Relaxed structures from a DFT study of Mg on Ga's site next to interstitial H in Ga2O3 (C2/m); at a 6-fold site of Ga

They can include metastable forms, forms that only their symmetry keeps from distorting, and reference structures, such as a clean host or a free molecule. Many lattices were held, and may come from another functional. Learned potentials proposed many of the starting structures, and made any amorphous part.

A supercell with the defect (31 Ga, 1 H, 1 Mg and 48 O atoms), relaxed in r2SCAN:
81
Lattice="-7.5171 -1.5199 5.6388 -6.1283 7.5996 -0.0022 -4.7395 -7.5996 -5.6432" pbc="T T T"
O -8.846 -3.026 -5.274
Ga -6.937 -6.089 -4.633
Ga -6.94 -3.042 -4.587
O -5.031 -6.074 -4.255
O -11.175 -1.517 -4.252
Ga -4.031 -4.56 -3.965
Ga -10.193 -3.041 -3.972
Ga -10.17 0.001 -3.983
O -7.345 -7.595 -3.456
O -7.298 -4.568 -3.452
O -7.327 -1.534 -3.439
O -9.675 -6.07 -2.215
O -9.673 -3.03 -2.214
O -3.502 -1.578 -2.233
O -9.671 0.005 -2.214
O -9.676 3.029 -2.197
Ga -6.829 -4.555 -1.676
Ga -12.96 -3.02 -1.658
Ga -6.812 -1.503 -1.67
Ga -12.978 0.008 -1.7
Ga -6.861 1.506 -1.672
O -11.93 -4.524 -1.382
O -5.831 -3.039 -1.383
O -11.962 -1.498 -1.376
O -5.847 0.022 -1.433
O -11.967 1.516 -1.382
O -5.838 3.025 -1.415
Ga -10.031 -7.596 -1.06
Ga -10.027 -4.545 -1.054
Ga -3.914 -3.023 -1.056
Ga -10.039 -1.516 -1.063
Ga -10.055 1.521 -1.051
Mg -3.915 -0.037 -1.022
O -8.162 -4.55 -0.363
O -14.297 -3.048 -0.356
O -14.287 -0.003 -0.36
O -8.152 -1.513 -0.35
O -1.983 0.019 -0.335
O -8.167 1.516 -0.327
O -8.15 4.534 -0.343
O -10.229 -6.071 0.341
O -10.215 -3.02 0.344
O -16.357 -1.524 0.342
O -10.219 -0.003 0.329
O -4.084 1.589 0.317
O -4.077 -1.586 0.372
O -10.226 3.013 0.368
Ga -8.286 -0.01 1.026
Ga -14.494 1.532 1.033
Ga -8.344 6.08 1.024
Ga -8.337 -3.026 1.052
Ga -14.492 -1.533 1.052
Ga -8.349 3.031 1.06
O -12.55 -4.571 1.349
O -12.591 1.543 1.35
O -6.433 -3.036 1.388
O -12.579 -1.559 1.373
O -6.387 0.003 1.371
O -6.435 3.025 1.384
Ga -11.661 -0.007 1.478
Ga -5.386 1.527 1.644
Ga -11.532 -3.066 1.677
Ga -5.4 -1.531 1.657
Ga -11.565 3.045 1.668
O -8.704 -4.554 2.193
O -8.685 -1.494 2.221
O -14.848 0.007 2.185
O -8.686 4.549 2.214
O -8.722 1.467 2.255
H -10.083 0.387 3.048
O -10.994 0.106 3.27
O -11.092 3.034 3.442
O -11.064 6.077 3.434
Ga -8.19 -1.532 4.001
Ga -8.142 1.544 4.015
Ga -14.366 3.032 3.965
O -7.19 -0.001 4.268
O -13.342 4.537 4.26
Ga -11.436 4.568 4.587
Ga -11.489 1.579 4.67
O -9.547 1.524 5.252

A supercell with the defect (31 Ga, 1 H, 1 Mg and 48 O atoms), relaxed in HSE06:
81
Lattice="-7.5171 -1.5199 5.6388 -6.1283 7.5996 -0.0022 -4.7395 -7.5996 -5.6432" pbc="T T T"
O -8.843 -3.028 -5.265
Ga -6.932 -6.089 -4.63
Ga -6.934 -3.042 -4.584
O -5.023 -6.075 -4.259
O -11.169 -1.517 -4.259
Ga -4.036 -4.56 -3.968
Ga -10.198 -3.04 -3.974
Ga -10.176 0 -3.986
O -7.32 -7.595 -3.453
O -7.273 -4.567 -3.45
O -7.303 -1.534 -3.438
O -9.699 -6.069 -2.218
O -9.699 -3.03 -2.215
O -3.526 -1.582 -2.239
O -9.694 0.004 -2.217
O -9.702 3.028 -2.199
Ga -6.823 -4.556 -1.673
Ga -12.955 -3.023 -1.656
Ga -6.808 -1.505 -1.667
Ga -12.973 0.007 -1.697
Ga -6.855 1.506 -1.67
O -11.936 -4.528 -1.376
O -5.838 -3.04 -1.376
O -11.969 -1.501 -1.374
O -5.857 0.02 -1.428
O -11.974 1.514 -1.379
O -5.841 3.025 -1.409
Ga -10.033 -7.595 -1.063
Ga -10.03 -4.545 -1.057
Ga -3.917 -3.021 -1.06
Ga -10.043 -1.515 -1.065
Ga -10.059 1.521 -1.054
Mg -3.918 -0.039 -1.018
O -8.166 -4.55 -0.374
O -14.299 -3.048 -0.366
O -8.155 -1.512 -0.357
O -14.292 -0.002 -0.371
O -8.152 4.533 -0.355
O -1.98 0.021 -0.339
O -8.169 1.515 -0.337
O -10.22 -0.004 0.332
O -4.082 1.595 0.328
O -10.225 -6.07 0.352
O -10.213 -3.02 0.353
O -4.074 -1.591 0.386
O -16.353 -1.526 0.352
O -10.225 3.009 0.378
Ga -8.283 -0.01 1.026
Ga -14.492 1.532 1.035
Ga -8.341 6.079 1.027
Ga -8.335 -3.026 1.055
Ga -14.49 -1.533 1.055
Ga -8.348 3.031 1.059
O -12.544 -4.57 1.346
O -12.586 1.54 1.341
O -6.428 -3.037 1.384
O -12.572 -1.554 1.368
O -6.381 0.002 1.366
O -6.431 3.027 1.379
Ga -11.661 -0.005 1.475
Ga -5.394 1.528 1.641
Ga -11.538 -3.063 1.673
Ga -5.407 -1.533 1.655
Ga -11.571 3.043 1.666
O -8.679 -4.554 2.196
O -8.662 -1.494 2.222
O -14.825 0.008 2.187
O -8.663 4.547 2.216
O -8.703 1.466 2.255
H -10.09 0.385 3.051
O -11 0.111 3.263
O -11.116 3.035 3.442
O -11.088 6.078 3.431
Ga -8.185 -1.53 4.003
Ga -8.139 1.542 4.016
Ga -14.358 3.033 3.968
O -7.194 0 4.275
O -13.347 4.539 4.264
Ga -11.439 4.57 4.584
Ga -11.491 1.584 4.677
O -9.547 1.525 5.245

A supercell with the defect (31 Ga, 1 H, 1 Mg and 48 O atoms), relaxed in PBEsol:
81
Lattice="-7.5171 -1.5199 5.6388 -6.1283 7.5996 -0.0022 -4.7395 -7.5996 -5.6432" pbc="T T T"
O -8.849 -3.028 -5.274
Ga -6.935 -6.088 -4.628
Ga -6.938 -3.044 -4.582
O -5.027 -6.075 -4.252
O -11.176 -1.52 -4.249
Ga -4.029 -4.563 -3.961
Ga -10.199 -3.046 -3.973
Ga -10.172 -0.002 -3.983
O -7.352 -7.595 -3.455
O -7.304 -4.569 -3.449
O -7.331 -1.536 -3.437
O -9.669 -6.073 -2.216
O -9.671 -3.033 -2.217
O -3.492 -1.579 -2.236
O -9.666 0.003 -2.215
O -9.669 3.026 -2.193
Ga -6.827 -4.556 -1.676
Ga -12.962 -3.024 -1.658
Ga -6.807 -1.502 -1.67
Ga -12.978 0.006 -1.699
Ga -6.864 1.505 -1.67
O -11.932 -4.528 -1.384
O -5.831 -3.04 -1.384
O -11.967 -1.502 -1.375
O -5.846 0.023 -1.434
O -11.971 1.514 -1.383
O -5.843 3.024 -1.413
Ga -10.03 -7.599 -1.063
Ga -10.027 -4.547 -1.059
Ga -3.914 -3.021 -1.059
Ga -10.041 -1.518 -1.069
Ga -10.059 1.517 -1.052
Mg -3.904 -0.026 -1.034
O -8.162 -4.551 -0.363
O -14.297 -3.05 -0.353
O -8.151 -1.516 -0.353
O -14.288 -0.006 -0.357
O -1.979 0.019 -0.33
O -8.167 1.513 -0.317
O -8.152 4.532 -0.341
O -10.229 -6.073 0.34
O -10.215 -3.023 0.34
O -16.358 -1.527 0.342
O -10.221 -0.007 0.325
O -4.085 1.589 0.314
O -4.078 -1.585 0.371
O -10.229 3.008 0.371
Ga -8.286 -0.02 1.029
Ga -14.494 1.527 1.037
Ga -8.345 6.079 1.028
Ga -8.335 -3.032 1.052
Ga -14.491 -1.536 1.058
Ga -8.356 3.027 1.065
O -12.592 1.539 1.347
O -12.545 -4.573 1.351
O -6.43 -3.038 1.386
O -12.574 -1.56 1.382
O -6.386 0.001 1.373
O -6.441 3.019 1.39
Ga -11.658 -0.009 1.484
Ga -5.386 1.524 1.643
Ga -11.529 -3.069 1.676
Ga -5.399 -1.534 1.658
Ga -11.571 3.042 1.67
O -8.709 -4.558 2.193
O -8.686 -1.504 2.216
O -14.857 0.005 2.188
O -8.695 4.545 2.216
O -8.752 1.449 2.272
H -10.063 0.527 2.982
O -10.954 0.142 3.255
O -11.089 3.037 3.443
O -11.057 6.075 3.434
Ga -8.195 -1.532 3.996
Ga -8.137 1.538 4.028
Ga -14.368 3.032 3.964
O -7.189 -0.007 4.269
O -13.347 4.537 4.259
Ga -11.441 4.567 4.586
Ga -11.491 1.578 4.666
O -9.544 1.527 5.263

A supercell with the defect (31 Ga, 1 H, 1 Mg and 48 O atoms), relaxed in RPBE:
81
Lattice="-7.5171 -1.5199 5.6388 -6.1283 7.5996 -0.0022 -4.7395 -7.5996 -5.6432" pbc="T T T"
O -8.859 -3.025 -5.285
Ga -6.945 -6.087 -4.625
Ga -6.947 -3.043 -4.575
O -5.037 -6.073 -4.237
O -11.185 -1.517 -4.233
Ga -4.021 -4.562 -3.958
Ga -10.193 -3.043 -3.969
Ga -10.167 0 -3.978
O -7.4 -7.592 -3.452
O -7.355 -4.57 -3.445
O -7.38 -1.536 -3.427
O -9.621 -6.072 -2.221
O -9.621 -3.031 -2.223
O -3.445 -1.568 -2.235
O -9.619 0.007 -2.219
O -9.619 3.03 -2.199
Ga -6.833 -4.554 -1.68
Ga -12.969 -3.018 -1.66
Ga -6.808 -1.499 -1.671
Ga -12.985 0.009 -1.706
Ga -6.865 1.501 -1.672
O -11.924 -4.521 -1.397
O -5.822 -3.04 -1.399
O -11.959 -1.497 -1.386
O -5.829 0.023 -1.444
O -11.963 1.516 -1.393
O -5.839 3.026 -1.429
Ga -10.02 -7.599 -1.071
Ga -10.017 -4.545 -1.066
Ga -3.905 -3.018 -1.066
Ga -10.03 -1.516 -1.075
Ga -10.048 1.521 -1.059
Mg -3.896 -0.024 -1.041
O -8.15 -4.55 -0.35
O -14.289 -3.051 -0.341
O -8.139 -1.515 -0.341
O -14.275 -0.006 -0.344
O -1.977 0.02 -0.328
O -8.156 1.514 -0.308
O -8.141 4.535 -0.327
O -10.241 -6.073 0.326
O -10.225 -3.02 0.33
O -16.37 -1.526 0.33
O -10.227 -0.004 0.32
O -4.095 1.578 0.297
O -4.09 -1.572 0.352
O -10.237 3.013 0.357
Ga -8.291 -0.015 1.038
Ga -14.503 1.527 1.043
Ga -8.355 6.082 1.031
Ga -8.343 -3.029 1.059
Ga -14.503 -1.537 1.066
Ga -8.361 3.029 1.075
O -12.552 -4.572 1.365
O -6.436 -3.036 1.4
O -12.586 -1.567 1.393
O -6.391 0.002 1.388
O -12.598 1.54 1.366
O -6.443 3.02 1.402
Ga -11.664 -0.014 1.481
Ga -5.376 1.525 1.645
Ga -11.52 -3.069 1.685
Ga -5.391 -1.532 1.659
Ga -11.562 3.043 1.672
O -8.757 -4.556 2.196
O -8.733 -1.5 2.223
O -14.904 0.004 2.195
O -8.745 4.549 2.222
O -8.776 1.457 2.275
H -10.066 0.466 3.003
O -10.954 0.107 3.263
O -11.039 3.031 3.436
O -11.008 6.074 3.428
Ga -8.199 -1.534 3.993
Ga -8.138 1.543 4.025
Ga -14.378 3.032 3.96
O -13.34 4.535 4.245
O -7.182 -0.006 4.255
Ga -11.431 4.564 4.577
Ga -11.487 1.575 4.657
O -9.537 1.525 5.269
